Relaxed crystal structures

Cd3Te2S (P3m1), relaxed in r2SCAN+rVV10:
{"group": "P3m1", "cell": {"a": 4.45, "c": 10.93}, "sites": [["Cd", "1a", 0, 0, 0], ["Cd", "1b", "1/3", "2/3", 0.356], ["Cd", "1c", "2/3", "1/3", 0.6455], ["Te", "1a", 0, 0, 0.7435], ["Te", "1b", "1/3", "2/3", 0.0978], ["S", "1c", "2/3", "1/3", 0.4141]]}

Cd3Te2S (Imm2), relaxed in r2SCAN+rVV10:
{"group": "Imm2", "cell": {"a": 4.456, "b": 13.392, "c": 6.252}, "sites": [["Cd", "2b", 0, 0.5, 0.703], ["Cd", "4d", 0, 0.1532, 0.7545], ["Te", "4d", 0, 0.3354, -0.0166], ["S", "2a", 0, 0, -0.0075]]}

CdTeI (C2/m), relaxed in r2SCAN+rVV10:
{"group": "C2/m", "cell": {"a": 12.79, "b": 4.48, "c": 7.823, "beta": 96.43}, "sites": [["Cd", "4i", 0.0664, 0, 0.2873], ["Te", "4i", 0.3971, 0, 0.9166], ["I", "4i", 0.1496, 0, 0.639]]}

CdTeI (C2/m), relaxed in r2SCAN:
{"group": "C2/m", "cell": {"a": 13.176, "b": 4.526, "c": 7.923, "beta": 97.71}, "sites": [["Cd", "4i", 0.0602, 0, 0.2887], ["Te", "4i", 0.4014, 0, 0.9084], ["I", "4i", 0.1485, 0, 0.6372]]}

NaCd2InTe4 (I-4), relaxed in r2SCAN+rVV10:
{"group": "I-4", "cell": {"a": 6.569, "c": 13.342}, "sites": [["Cd", "2a", 0, 0, 0], ["Cd", "2c", 0, 0.5, 0.25], ["Na", "2b", 0, 0, 0.5], ["In", "2d", 0, 0.5, 0.75], ["Te", "8g", 0.2438, 0.239, 0.1291]]}
